Relaxed structures from a DFT study of In on Zn's site at the threading mixed (a+c) dislocation in ZnO (P63mc)

They can include metastable forms and reference structures, such as a clean host or a free molecule. Learned potentials proposed many of the starting structures, and made any amorphous part.

The defect in the dipole's cell (InO336Zn335, charge +1), relaxed in r2SCAN:
672
Lattice="19.4025 -19.5811 2.2742 19.1206 19.5811 -3.3933 0 0 10.4225" pbc="T T T"
O 21.889 9.3 -1.964
O 17.087 12.12 -2.009
O 23.548 12.128 -1.997
O 20.339 12.109 -1.932
O 15.582 15.021 -1.942
Zn 28.344 7.506 -1.758
O 18.885 14.922 -1.822
O 22.129 14.929 -1.824
Zn 13.811 10.296 -1.659
Zn 26.722 10.255 -1.618
O 17.646 17.727 -1.6
O 20.868 17.715 -1.608
Zn 15.454 13.085 -1.456
Zn 25.14 7.493 -1.425
Zn 17.015 10.218 -1.426
Zn 23.506 10.264 -1.393
Zn 25.179 13.06 -1.413
Zn 26.852 4.76 -1.344
Zn 18.686 7.42 -1.312
Zn 21.941 7.457 -1.28
Zn 20.272 10.23 -1.332
Zn 18.71 13.018 -1.3
Zn 21.956 13.041 -1.288
Zn 17.253 15.821 -1.171
Zn 20.505 4.664 -1.102
Zn 23.719 4.683 -1.135
Zn 20.517 15.823 -1.128
Zn 28.833 2.111 -1.013
Zn 35.858 0.875 -0.949
Zn 32.864 0.994 -0.909
Zn 25.737 1.919 -0.882
Zn 19.278 18.614 -0.884
Zn 19.352 1.898 -0.823
Zn 22.549 1.897 -0.823
O 32.893 4.641 -0.661
Zn 30.636 -0.406 -0.63
Zn 21.319 -0.898 -0.484
Zn 24.515 -0.892 -0.497
Zn 27.678 -0.837 -0.47
O 8.461 1.943 -0.528
O 11.658 1.886 -0.544
Zn 34.66 3.753 -0.415
O 7.232 4.712 -0.296
Zn 13.011 0.553 -0.231
O 31.689 -4.375 -0.1
Zn 26.573 -3.67 -0.147
O 10.559 4.63 -0.135
O 9.036 7.488 -0.089
Zn 3.674 0.911 0.025
Zn 6.861 0.928 0.001
Zn 10.035 0.873 -0.014
O 29.915 4.674 0.011
Zn 17.025 -3.756 0.141
Zn 29.872 -3.512 0.059
O 10.697 10.336 0.06
Zn 28.384 -6.411 0.163
In 31.497 3.297 0.172
Zn 5.602 3.735 0.237
O 12.309 7.397 0.165
O 28.298 7.483 0.206
Zn 8.844 3.714 0.296
O 13.959 4.41 0.346
O 13.865 10.322 0.337
Zn 7.372 6.546 0.428
O 26.671 10.274 0.351
Zn 31.613 -6.314 0.483
Zn 12.13 3.571 0.505
O 15.47 7.37 0.482
O 25.119 7.481 0.544
O 15.497 13.131 0.533
O 12.34 -4.742 0.625
O 26.85 4.703 0.621
Zn 10.599 6.472 0.597
Zn 29.967 6.548 0.617
O 17.049 10.241 0.562
O 20.275 10.246 0.648
O 23.48 10.282 0.581
O 25.124 13.106 0.561
Zn 15.574 -6.591 0.675
O 33.806 -1.686 0.707
O 18.715 7.409 0.674
O 21.945 7.445 0.697
O 18.715 13.06 0.682
O 21.928 13.082 0.689
O 10.737 -7.503 0.789
O 17.248 4.551 0.773
O 23.738 4.644 0.839
Zn 12.23 9.287 0.795
Zn 28.339 9.352 0.806
O 17.259 15.89 0.817
Zn 33.321 -3.638 0.906
O 20.529 4.621 0.883
Zn 13.824 6.328 0.932
O 20.488 15.883 0.855
Zn 14.042 -3.942 1.034
O 35.772 0.987 1.035
O 32.572 1.448 1.001
O 28.985 1.966 0.978
Zn 13.793 12.206 0.97
O 25.8 1.856 1.102
Zn 26.772 6.604 1.09
Zn 15.394 9.27 1.071
Zn 25.119 9.353 1.126
O 19.23 18.684 1.095
O 7.585 -7.471 1.177
Zn 12.418 -6.603 1.209
O 9.293 -4.696 1.198
O 16.169 1.716 1.176
O 19.378 1.826 1.164
O 22.588 1.844 1.161
Zn 28.463 3.841 1.197
Zn 18.649 9.3 1.248
Zn 17.061 12.109 1.208
Zn 23.562 12.131 1.242
O 30.625 -0.521 1.323
Zn 17.071 6.472 1.252
Zn 23.573 6.541 1.327
Zn 21.903 9.327 1.271
Zn 20.331 12.104 1.298
Zn 15.558 14.96 1.26
Zn 10.814 -9.35 1.392
Zn 35.504 -0.938 1.442
Zn 15.58 3.622 1.351
Zn 20.338 6.524 1.374
Zn 18.872 14.887 1.402
Zn 22.119 14.906 1.409
O 6.195 -4.638 1.461
O 11.329 -1.957 1.502
O 14.923 -1.385 1.545
O 21.346 -0.967 1.5
O 24.557 -0.952 1.483
O 27.727 -0.903 1.503
Zn 25.35 3.744 1.497
O 34.525 3.868 1.537
O 8.165 -1.828 1.644
O 18.122 -1.03 1.555
Zn 18.893 3.721 1.554
Zn 22.15 3.733 1.587
Zn 17.642 17.659 1.634
Zn 20.852 17.675 1.623
Zn 9.248 -6.58 1.692
Zn 10.943 -3.845 1.75
O 4.961 -1.836 1.742
Zn 32.494 -0.684 1.691
O 12.97 0.582 1.725
O 23.357 -3.75 1.79
O 26.626 -3.733 1.844
Zn 27.435 1.022 1.842
O 20.131 -3.769 1.861
Zn 17.822 0.897 1.922
Zn 20.992 0.94 1.901
Zn 24.204 0.953 1.877
Zn 34.28 1.958 1.869
O 20.157 -14.888 2.038
O 23.371 -14.877 1.954
O 21.903 -6.548 2.034
O 25.151 -6.528 2.013
O 10.052 0.949 1.958
O 3.683 0.956 2.006
O 6.884 0.98 1.98
Zn 30.595 1.383 1.996
O 21.906 -12.112 2.112
O 25.156 -12.088 2.079
O 23.573 -9.321 2.099
O 26.839 -9.286 2.143
O 16.962 -3.898 2.102
Zn 7.821 -3.717 2.077
O 29.956 -3.613 2.069
Zn 14.854 0.625 2.095
O 17.006 -14.836 2.245
O 20.339 -9.347 2.208
O 18.683 -6.611 2.224
O 28.426 -6.455 2.152
Zn 4.627 -3.723 2.222
Zn 22.96 -1.853 2.219
Zn 26.158 -1.838 2.233
O 31.351 3.631 2.244
O 5.618 3.782 2.222
O 18.691 -12.1 2.289
Zn 19.763 -1.868 2.271
Zn 29.375 -1.721 2.253
Zn 13.048 -1.46 2.326
Zn 9.827 -0.976 2.331
O 8.883 3.782 2.286
Zn 19.895 -18.707 2.354
Zn 16.582 -1.986 2.366
Zn 6.588 -0.923 2.418
O 7.392 6.585 2.411
Zn 21.79 -15.876 2.546
O 17.095 -9.365 2.484
O 31.675 -6.303 2.487
Zn 21.765 -4.648 2.527
Zn 24.986 -4.625 2.507
Zn 3.365 -0.94 2.473
O 12.212 3.675 2.509
Zn 32.992 4.631 2.536
O 15.447 -12.142 2.633
O 15.481 -6.57 2.64
Zn 28.28 -4.54 2.638
O 10.64 6.51 2.585
O 29.852 6.493 2.583
Zn 18.617 -15.896 2.679
Zn 23.546 -13.051 2.675
Zn 25.207 -10.227 2.731
Zn 23.539 -7.44 2.678
Zn 26.782 -7.396 2.72
Zn 18.625 -4.709 2.702
Zn 11.736 1.739 2.674
Zn 2.094 1.854 2.737
Zn 5.294 1.884 2.698
Zn 8.498 1.874 2.704
Zn 20.333 -13.071 2.777
Zn 21.986 -10.262 2.772
Zn 28.442 -10.22 2.835
Zn 20.348 -7.475 2.793
O 12.272 9.292 2.791
O 28.258 9.3 2.772
O 13.909 -9.341 2.899
Zn 30.029 -7.346 2.926
O 13.844 -3.685 2.887
O 33.393 -3.541 2.909
Zn 7.247 4.68 2.929
O 13.878 6.328 2.936
Zn 17.155 -13.038 3.032
Zn 18.78 -10.259 2.964
O 13.848 12.204 2.972
O 12.307 -12.103 3.096
Zn 17.155 -7.496 3.082
Zn 31.582 -4.395 3.083
Zn 10.54 4.584 3.075
O 26.692 6.509 3.057
Zn 9.01 7.478 3.13
O 15.436 9.253 3.068
O 25.077 9.309 3.095
O 12.328 -6.528 3.177
Zn 15.499 -4.68 3.187
O 28.347 3.676 3.162
O 17.106 6.432 3.241
O 18.668 9.28 3.233
O 21.892 9.298 3.247
O 17.092 12.114 3.2
O 23.551 12.124 3.214
Zn 15.575 -10.293 3.307
Zn 30.044 4.672 3.265
O 23.534 6.478 3.302
Zn 10.651 10.332 3.274
O 20.341 12.107 3.279
O 15.588 15.005 3.262
O 10.734 -9.31 3.359
O 35.449 -0.862 3.416
O 15.645 3.543 3.358
O 20.336 6.476 3.355
Zn 12.242 7.38 3.373
Zn 28.359 7.471 3.432
O 18.886 14.919 3.39
O 22.13 14.926 3.387
Zn 13.954 -13.093 3.468
Zn 13.997 -7.493 3.544
O 25.286 3.647 3.47
O 18.903 3.653 3.544
Zn 13.843 4.404 3.526
O 32.41 -0.572 3.631
O 22.121 3.658 3.568
Zn 26.731 10.241 3.589
Zn 13.812 10.291 3.553
O 17.648 17.72 3.619
O 20.87 17.712 3.605
O 9.164 -6.516 3.661
O 10.803 -3.713 3.714
Zn 15.408 7.356 3.694
Zn 12.403 -10.257 3.756
O 27.382 0.916 3.832
O 34.239 2.071 3.829
Zn 25.15 7.484 3.788
Zn 17.017 10.214 3.784
Zn 23.512 10.259 3.818
Zn 15.457 13.076 3.752
Zn 25.184 13.053 3.797
Zn 12.505 -4.691 3.873
Zn 33.816 -1.853 3.942
O 17.784 0.825 3.899
O 20.953 0.862 3.881
O 24.15 0.865 3.859
O 30.629 1.393 3.922
Zn 26.875 4.742 3.864
Zn 18.688 7.419 3.898
Zn 21.945 7.455 3.931
Zn 20.275 10.228 3.879
Zn 18.711 13.015 3.91
Zn 21.959 13.038 3.923
Zn 10.837 -7.471 4.034
O 7.732 -3.641 4.049
Zn 17.207 4.602 3.982
Zn 17.25 15.816 4.037
O 14.775 0.571 4.056
Zn 20.508 4.663 4.109
Zn 23.727 4.681 4.077
Zn 20.517 15.82 4.082
O 4.571 -3.662 4.199
O 19.718 -1.94 4.25
O 22.922 -1.922 4.198
O 26.134 -1.911 4.211
O 29.343 -1.838 4.244
O 19.872 -18.645 4.335
O 16.587 -2.11 4.343
O 12.964 -1.328 4.289
O 9.736 -0.885 4.319
Zn 35.781 0.893 4.262
Zn 25.743 1.917 4.334
Zn 28.864 2.123 4.296
Zn 19.279 18.613 4.324
Zn 7.633 -7.469 4.421
Zn 9.328 -4.729 4.445
O 6.514 -0.849 4.399
Zn 32.579 1.289 4.374
Zn 16.151 1.849 4.386
Zn 19.353 1.898 4.388
Zn 22.552 1.898 4.388
O 21.782 -15.832 4.526
O 21.711 -4.692 4.502
O 24.964 -4.662 4.491
O 3.308 -0.875 4.453
O 32.893 4.758 4.514
O 28.298 -4.577 4.638
Zn 30.644 -0.487 4.618
O 18.571 -15.838 4.654
O 23.543 -13.017 4.653
O 21.959 -10.247 4.746
O 25.21 -10.209 4.713
O 23.517 -7.448 4.655
O 26.798 -7.4 4.708
O 18.535 -4.765 4.669
Zn 6.196 -4.662 4.7
Zn 11.25 -2.082 4.742
Zn 21.321 -0.897 4.727
Zn 24.519 -0.892 4.715
Zn 27.688 -0.839 4.731
O 2.037 1.91 4.713
O 5.246 1.94 4.676
O 8.46 1.942 4.684
O 11.658 1.885 4.667
O 20.306 -13.04 4.751
O 28.472 -10.202 4.824
O 20.29 -7.489 4.762
Zn 14.892 -1.306 4.778
Zn 18.104 -0.92 4.777
Zn 34.592 3.78 4.764
O 18.727 -10.253 4.932
O 30.082 -7.346 4.927
Zn 8.13 -1.881 4.874
O 7.229 4.711 4.915
O 17.1 -13.007 4.996
O 17.069 -7.524 5.05
Zn 23.33 -3.689 5.017
Zn 4.937 -1.874 4.973
Zn 13.011 0.552 4.981
Zn 18.312 -17.737 5.111
O 15.346 -4.787 5.142
O 31.686 -4.392 5.112
Zn 20.132 -3.688 5.093
Zn 26.574 -3.669 5.065
O 10.558 4.629 5.076
O 9.035 7.487 5.122
Zn 23.407 -14.91 5.188
Zn 25.131 -6.484 5.243
Zn 3.666 0.912 5.235
Zn 6.858 0.928 5.212
Zn 10.034 0.872 5.197
O 29.842 4.773 5.236
Zn 20.212 -14.929 5.279
Zn 25.162 -12.092 5.309
O 15.503 -10.289 5.273
Zn 23.581 -9.297 5.334
Zn 21.91 -6.496 5.269
Zn 29.865 -3.544 5.287
O 10.696 10.334 5.271
O 13.88 -13.063 5.43
Zn 21.944 -12.118 5.35
Zn 26.819 -9.27 5.369
Zn 28.38 -6.424 5.377
Zn 17.025 -3.757 5.351
Zn 5.599 3.734 5.448
O 12.308 7.396 5.376
O 28.246 7.534 5.398
Zn 17.083 -14.889 5.508
Zn 18.765 -12.113 5.534
Zn 20.379 -9.322 5.45
O 13.891 -7.536 5.509
Zn 18.727 -6.548 5.466
Zn 8.842 3.713 5.507
O 13.864 10.318 5.549
Zn 31.559 4.045 5.633
O 13.958 4.409 5.556
Zn 7.371 6.544 5.639
O 26.654 10.294 5.558
O 12.311 -10.289 5.723
Zn 17.175 -9.358 5.723
Zn 31.613 -6.327 5.694
Zn 12.129 3.57 5.716
O 15.469 7.368 5.694
O 15.501 13.113 5.742
O 12.336 -4.749 5.835
O 26.834 4.713 5.831
Zn 10.598 6.471 5.808
Zn 29.921 6.647 5.808
O 25.106 7.487 5.756
O 17.05 10.235 5.772
O 23.474 10.286 5.791
O 25.117 13.114 5.771
Zn 15.565 -12.147 5.864
Zn 15.574 -6.597 5.886
O 33.815 -1.729 5.94
O 18.713 7.407 5.885
O 21.94 7.446 5.907
O 20.273 10.245 5.859
O 18.714 13.057 5.894
O 21.926 13.084 5.9
O 10.737 -7.511 6
O 17.247 4.551 5.984
Zn 12.229 9.285 6.007
Zn 28.324 9.386 6.019
O 17.258 15.883 6.028
Zn 13.999 -9.373 6.14
Zn 33.323 -3.662 6.11
O 20.527 4.62 6.094
O 23.734 4.643 6.052
Zn 13.823 6.327 6.144
O 20.487 15.882 6.066
Zn 14.04 -3.953 6.241
O 35.807 0.976 6.243
Zn 13.792 12.202 6.182
Zn 12.408 -12.126 6.347
O 32.625 1.33 6.344
O 25.797 1.854 6.317
O 28.987 1.992 6.265
Zn 26.761 6.61 6.301
Zn 15.394 9.268 6.283
Zn 25.113 9.358 6.336
O 19.225 18.683 6.306
O 7.588 -7.482 6.387
Zn 12.416 -6.609 6.419
O 9.293 -4.701 6.409
O 16.169 1.717 6.387
O 19.378 1.827 6.375
O 22.587 1.842 6.372
Zn 28.461 3.86 6.399
Zn 17.065 12.1 6.421
Zn 17.07 6.471 6.463
Zn 23.567 6.54 6.538
Zn 18.65 9.297 6.46
Zn 21.901 9.326 6.482
Zn 20.331 12.103 6.509
Zn 23.559 12.133 6.453
Zn 15.57 14.933 6.476
Zn 10.813 -9.359 6.601
Zn 35.499 -0.938 6.649
O 30.592 -0.447 6.571
Zn 15.579 3.622 6.562
Zn 20.336 6.522 6.586
Zn 18.875 14.884 6.613
Zn 22.119 14.907 6.62
O 6.197 -4.643 6.671
O 11.331 -1.959 6.713
O 21.345 -0.967 6.711
O 24.553 -0.955 6.695
O 27.713 -0.92 6.7
Zn 25.348 3.741 6.706
O 34.533 3.882 6.728
O 14.926 -1.378 6.757
O 18.123 -1.028 6.765
Zn 32.481 -0.653 6.829
Zn 18.891 3.721 6.765
Zn 22.147 3.731 6.797
Zn 17.637 17.653 6.837
Zn 20.85 17.673 6.832
Zn 9.248 -6.584 6.902
O 8.166 -1.831 6.855
O 12.969 0.582 6.936
Zn 10.943 -3.847 6.961
O 23.356 -3.751 7.001
O 4.963 -1.839 6.953
Zn 27.447 1.004 7.024
Zn 34.313 1.97 7.036
O 18.244 -17.673 7.083
O 20.133 -3.766 7.072
O 26.622 -3.738 7.056
Zn 17.821 0.898 7.133
Zn 20.991 0.94 7.112
Zn 24.204 0.951 7.087
Zn 30.765 1.63 7.123
O 23.366 -14.88 7.165
O 21.905 -6.548 7.245
O 25.151 -6.53 7.224
O 10.053 0.948 7.169
O 3.689 0.954 7.216
O 6.887 0.979 7.191
O 20.145 -14.892 7.25
O 21.906 -12.114 7.323
O 25.155 -12.089 7.29
O 23.574 -9.322 7.311
O 16.965 -3.892 7.312
Zn 7.822 -3.72 7.287
O 29.955 -3.603 7.293
Zn 14.853 0.627 7.307
O 20.342 -9.346 7.42
O 26.839 -9.286 7.355
O 18.689 -6.603 7.434
O 28.426 -6.452 7.366
Zn 4.629 -3.727 7.432
Zn 22.957 -1.855 7.429
Zn 26.155 -1.842 7.445
O 5.621 3.782 7.432
O 16.99 -14.834 7.469
O 18.696 -12.098 7.5
Zn 19.763 -1.866 7.483
Zn 29.39 -1.691 7.455
Zn 13.051 -1.464 7.536
Zn 9.829 -0.977 7.542
O 31.349 3.706 7.48
O 8.884 3.782 7.498
Zn 19.869 -18.699 7.561
Zn 16.583 -1.982 7.576
Zn 6.589 -0.924 7.629
O 7.393 6.586 7.623
O 17.109 -9.346 7.692
O 31.673 -6.31 7.698
Zn 21.765 -4.649 7.739
Zn 24.983 -4.629 7.718
Zn 3.367 -0.941 7.683
O 12.212 3.675 7.72
Zn 21.782 -15.877 7.755
O 15.481 -12.093 7.833
Zn 28.278 -4.534 7.848
Zn 33.069 4.63 7.801
O 10.64 6.511 7.796
O 29.836 6.565 7.778
Zn 18.598 -15.9 7.888
Zn 23.546 -13.053 7.886
Zn 25.208 -10.228 7.943
Zn 23.539 -7.442 7.889
Zn 26.782 -7.395 7.932
O 15.486 -6.56 7.851
Zn 18.628 -4.704 7.913
Zn 11.735 1.739 7.886
Zn 2.102 1.854 7.946
Zn 5.297 1.884 7.908
Zn 8.5 1.874 7.915
Zn 20.333 -13.075 7.988
Zn 21.987 -10.265 7.983
Zn 28.442 -10.221 8.047
Zn 20.35 -7.474 8.004
O 12.272 9.295 8.003
O 28.251 9.324 7.986
O 13.916 -9.322 8.107
Zn 30.027 -7.349 8.139
O 13.844 -3.679 8.092
O 33.402 -3.59 8.117
Zn 7.249 4.681 8.14
O 13.878 6.329 8.148
Zn 17.159 -13.035 8.242
Zn 18.783 -10.257 8.174
O 13.847 12.212 8.184
O 12.308 -12.062 8.313
Zn 17.161 -7.481 8.295
Zn 31.577 -4.401 8.293
Zn 10.54 4.585 8.287
O 26.69 6.527 8.272
Zn 9.01 7.48 8.341
O 15.434 9.256 8.28
O 25.072 9.318 8.306
O 12.328 -6.519 8.388
Zn 15.501 -4.669 8.398
O 28.336 3.718 8.373
O 18.665 9.283 8.445
Zn 15.591 -10.256 8.522
Zn 29.989 4.772 8.453
O 17.105 6.433 8.453
O 23.53 6.48 8.513
Zn 10.652 10.338 8.485
O 10.727 -9.292 8.569
O 35.429 -0.868 8.633
O 15.645 3.544 8.569
O 20.333 6.477 8.567
Zn 12.242 7.383 8.584
Zn 13.991 -12.997 8.676
O 25.28 3.65 8.682
Zn 13.843 4.404 8.737
Zn 14.001 -7.476 8.754
O 32.355 -0.688 8.812
O 18.902 3.653 8.755
O 22.117 3.658 8.779
O 9.159 -6.508 8.871
O 10.803 -3.71 8.926
Zn 15.408 7.358 8.906
Zn 12.405 -10.217 8.97
O 27.37 0.905 9.024
O 34.331 2.069 9.017
Zn 12.508 -4.683 9.085
Zn 33.818 -1.923 9.122
O 17.783 0.825 9.111
O 20.951 0.861 9.093
O 24.147 0.865 9.071
Zn 10.835 -7.455 9.247
O 30.775 1.606 9.21
Zn 17.206 4.603 9.193
O 7.73 -3.637 9.26
O 14.775 0.572 9.268
O 4.568 -3.659 9.41
O 22.92 -1.923 9.409
O 26.132 -1.909 9.427
O 19.887 -18.65 9.542
O 19.716 -1.941 9.462
O 29.349 -1.782 9.45
O 12.964 -1.328 9.5
O 9.735 -0.884 9.529
Zn 7.627 -7.455 9.634
O 16.587 -2.11 9.554
O 6.512 -0.847 9.61
Zn 16.151 1.85 9.597
O 21.788 -15.832 9.735
Zn 9.327 -4.723 9.657
O 21.71 -4.693 9.714
O 24.964 -4.662 9.702
O 3.305 -0.874 9.664
O 28.306 -4.558 9.849
O 18.584 -15.839 9.863
O 23.545 -13.016 9.864
O 25.212 -10.206 9.924
O 23.518 -7.447 9.866
O 26.802 -7.393 9.92
O 18.533 -4.767 9.881
Zn 6.193 -4.657 9.912
O 2.05 1.912 9.923
O 5.25 1.941 9.887
O 20.307 -13.038 9.962
O 21.959 -10.247 9.957
O 28.473 -10.199 10.036
O 20.289 -7.489 9.973
Zn 11.25 -2.079 9.954
Zn 14.892 -1.305 9.989
Zn 18.104 -0.92 9.988
O 18.725 -10.252 10.143
O 30.084 -7.339 10.14
Zn 8.129 -1.879 10.085
O 17.097 -13.002 10.208
Zn 23.329 -3.69 10.229
Zn 4.936 -1.872 10.183
Zn 18.331 -17.738 10.315
O 17.066 -7.525 10.263
Zn 20.131 -3.689 10.304
Zn 23.411 -14.909 10.398
O 15.343 -4.782 10.353
Zn 20.22 -14.927 10.489
Zn 25.164 -12.09 10.52
O 15.5 -10.293 10.49
Zn 23.582 -9.297 10.545
Zn 21.91 -6.497 10.48
Zn 25.132 -6.484 10.455
O 13.878 -13.074 10.644
Zn 21.945 -12.117 10.561
Zn 26.821 -9.265 10.58
Zn 17.095 -14.889 10.702
Zn 18.764 -12.112 10.744
Zn 20.379 -9.322 10.661
O 13.891 -7.53 10.719
Zn 18.725 -6.55 10.679
O 12.314 -10.274 10.935
Zn 17.175 -9.358 10.939
Zn 15.567 -12.148 11.088
Zn 14.003 -9.364 11.357
Zn 12.419 -12.109 11.555
O 18.284 -17.67 12.291
